Relaxed structures from a DFT study of one Re atom on free-standing monolayer 1H-MoS2 with a 21.8° tilt boundary of pentagons and heptagons, with Mo-Mo bonds

They can include metastable forms and reference structures, such as a clean host or a free molecule. Learned potentials proposed many of the starting structures, and made any amorphous part.

A slab (Mo40ReS80, net moment 3 μB), relaxed in r2SCAN+rVV10:
121
Lattice="16.932 0 0 0 20.971 0 0 0 17" pbc="T T F"
S 10.858 7.43 6.837
S 4.815 9.436 6.787
S 13.285 9.449 6.772
S 10.373 10.486 6.848
S 4.815 11.534 6.787
S 13.285 11.523 6.773
S 10.859 13.541 6.838
S 3.647 1.43 6.857
S 12.122 1.438 6.87
S 9.016 2.288 6.864
S 6.113 3.311 6.898
S 2.981 4.422 6.918
S 11.471 4.426 6.909
S -0.001 5.466 6.938
S 8.453 5.481 6.865
S 5.449 6.465 6.868
S 13.944 6.504 6.921
S 2.382 7.424 6.858
S 7.875 8.712 6.903
S 16.36 8.688 6.927
S 1.889 10.486 6.88
S 7.876 12.26 6.903
S 16.36 12.283 6.927
S 2.383 13.547 6.859
S 5.45 14.505 6.869
S 13.944 14.467 6.922
S -0.001 15.504 6.939
S 8.453 15.49 6.865
S 2.982 16.548 6.918
S 11.471 16.545 6.91
S 6.113 17.66 6.898
S 9.017 18.683 6.865
S 3.647 19.541 6.857
S 12.124 19.532 6.869
S 6.564 0 6.95
S 0.512 2.334 7
S 14.565 3.335 6.954
S 14.566 17.635 6.955
S 0.513 18.636 7
S 15.076 -0.001 7.124
Mo 7.255 1.83 8.441
Mo 4.296 3.109 8.445
Mo 9.626 4.102 8.437
Mo 6.679 5.092 8.424
Mo 3.628 6.13 8.449
Mo 12.082 6.145 8.447
Mo 9.064 7.217 8.421
Mo 6.083 8.193 8.42
Mo 3.006 9.071 8.44
Mo 11.469 9.077 8.43
Mo 8.621 10.486 8.417
Mo 3.006 11.9 8.441
Mo 11.469 11.894 8.431
Mo 6.084 12.777 8.421
Mo 9.064 13.755 8.422
Mo 3.629 14.841 8.45
Mo 12.082 14.826 8.448
Mo 6.679 15.879 8.425
Mo 9.626 16.869 8.438
Mo 4.297 17.862 8.445
Mo 7.255 19.141 8.442
Mo 4.673 0 8.488
Mo 13.105 0 8.508
Mo 10.391 1.169 8.452
Mo 1.976 1.274 8.548
Mo 12.728 3.119 8.481
Mo 1.19 4.108 8.505
Mo 15.133 5.109 8.49
Mo 0.61 7.22 8.471
Mo 14.594 8.263 8.454
Mo 0.114 10.485 8.451
Mo 14.594 12.708 8.454
Mo 0.61 13.751 8.472
Mo 15.133 15.861 8.492
Mo 1.19 16.863 8.506
Mo 12.729 17.852 8.482
Mo 1.976 19.696 8.548
Mo 10.393 19.802 8.452
Mo 15.617 1.931 8.612
Mo 15.618 19.039 8.612
Re 0.345 0 9.808
S 7.875 8.717 9.932
S 7.876 12.255 9.933
S 6.609 0 9.96
S 9.005 2.305 10.017
S 6.131 3.333 9.97
S 3.041 4.442 10.013
S 11.435 4.451 9.998
S 8.444 5.495 9.985
S 16.922 5.506 10.043
S 5.475 6.476 9.989
S 13.915 6.535 10.005
S 2.408 7.44 10.048
S 10.837 7.443 10.025
S 16.352 8.707 9.988
S 1.902 10.485 10.008
S 10.358 10.485 9.999
S 16.352 12.263 9.989
S 2.409 13.53 10.049
S 10.837 13.528 10.026
S 13.916 14.435 10.006
S 5.475 14.494 9.989
S 8.444 15.477 9.986
S 16.923 15.464 10.044
S 3.041 16.528 10.014
S 11.435 16.52 9.999
S 6.131 17.638 9.97
S 9.005 18.667 10.018
S 3.712 1.5 10.102
S 12.054 1.46 10.088
S 14.48 3.419 10.086
S 4.834 9.437 10.067
S 13.263 9.45 10.113
S 4.835 11.532 10.067
S 13.263 11.521 10.113
S 14.481 17.552 10.086
S 3.712 19.472 10.102
S 12.055 19.51 10.089
S 14.919 0 10.163
S 0.475 2.349 10.227
S 0.476 18.622 10.228

A slab (Mo40ReS80, net moment 3 μB), relaxed in r2SCAN+rVV10:
121
Lattice="16.932 0 0 0 20.971 0 0 0 17" pbc="T T F"
S 3.858 1.451 6.834
S 13.271 9.451 6.828
S 13.271 11.52 6.827
S 3.861 19.517 6.836
S 12.04 1.447 6.897
S 9.026 2.36 6.907
S 6.159 3.383 6.95
S 14.443 3.451 6.869
S 8.444 5.526 6.938
S 5.426 6.482 6.939
S 2.369 7.409 6.907
S 10.84 7.451 6.903
S 4.791 9.438 6.859
S 1.875 10.486 6.933
S 10.354 10.485 6.925
S 4.789 11.537 6.858
S 10.839 13.518 6.904
S 2.368 13.564 6.907
S 5.425 14.491 6.939
S 8.445 15.443 6.938
S 14.443 17.519 6.871
S 6.163 17.587 6.949
S 9.028 18.61 6.907
S 12.042 19.522 6.897
S 6.78 0 7.015
S 14.999 0.001 7
S 0.478 2.006 7.006
S 2.983 4.377 6.964
S 11.442 4.46 6.953
S 16.928 5.394 6.959
S 13.921 6.54 6.959
S 7.849 8.725 6.985
S 16.359 8.675 6.974
S 7.848 12.244 6.985
S 16.358 12.296 6.974
S 13.919 14.43 6.959
S 16.925 15.575 6.959
S 11.442 16.509 6.953
S 2.981 16.597 6.966
S 0.478 18.96 7.007
Mo 4.875 0 8.5
Mo 13.051 0 8.5
Re 16.928 0.004 8.5
Mo 2.281 1.2 8.5
Mo 10.33 1.183 8.5
Mo 7.317 1.911 8.5
Mo 15.416 2.079 8.5
Mo 4.365 3.122 8.5
Mo 12.706 3.13 8.5
Mo 1.161 3.97 8.5
Mo 9.62 4.134 8.5
Mo 6.68 5.136 8.5
Mo 15.1 5.107 8.5
Mo 3.592 6.105 8.5
Mo 12.073 6.162 8.5
Mo 0.596 7.167 8.5
Mo 9.055 7.242 8.5
Mo 6.052 8.203 8.5
Mo 14.589 8.269 8.5
Mo 2.974 9.063 8.5
Mo 11.465 9.082 8.5
Mo 0.106 10.485 8.5
Mo 8.603 10.484 8.5
Mo 2.973 11.91 8.5
Mo 11.464 11.887 8.5
Mo 14.588 12.701 8.5
Mo 6.051 12.771 8.5
Mo 9.055 13.727 8.5
Mo 0.595 13.804 8.5
Mo 12.072 14.807 8.5
Mo 3.592 14.868 8.5
Mo 6.681 15.834 8.5
Mo 15.098 15.861 8.5
Mo 9.622 16.835 8.5
Mo 1.154 17.001 8.5
Mo 12.705 17.839 8.5
Mo 4.371 17.851 8.5
Mo 15.417 18.895 8.5
Mo 7.319 19.06 8.5
Mo 2.28 19.768 8.5
Mo 10.331 19.788 8.5
S 6.78 0 9.985
S 14.999 0.001 10
S 0.478 2.006 9.994
S 6.159 3.384 10.05
S 2.983 4.377 10.036
S 11.441 4.46 10.047
S 16.928 5.394 10.04
S 13.921 6.54 10.041
S 7.849 8.725 10.015
S 16.359 8.675 10.026
S 7.848 12.244 10.014
S 16.358 12.296 10.026
S 13.919 14.429 10.042
S 16.925 15.575 10.041
S 11.442 16.509 10.048
S 2.981 16.597 10.034
S 0.478 18.96 9.993
S 12.04 1.448 10.104
S 9.026 2.36 10.093
S 14.443 3.451 10.13
S 8.444 5.526 10.062
S 5.426 6.482 10.061
S 2.369 7.409 10.093
S 10.84 7.451 10.096
S 4.791 9.438 10.141
S 1.875 10.486 10.067
S 10.354 10.485 10.075
S 4.789 11.537 10.141
S 10.839 13.518 10.097
S 2.368 13.564 10.093
S 5.425 14.491 10.061
S 8.445 15.443 10.062
S 14.443 17.519 10.129
S 6.163 17.587 10.051
S 9.028 18.61 10.093
S 12.042 19.522 10.104
S 3.858 1.451 10.166
S 13.271 9.451 10.172
S 13.271 11.52 10.172
S 3.861 19.517 10.165
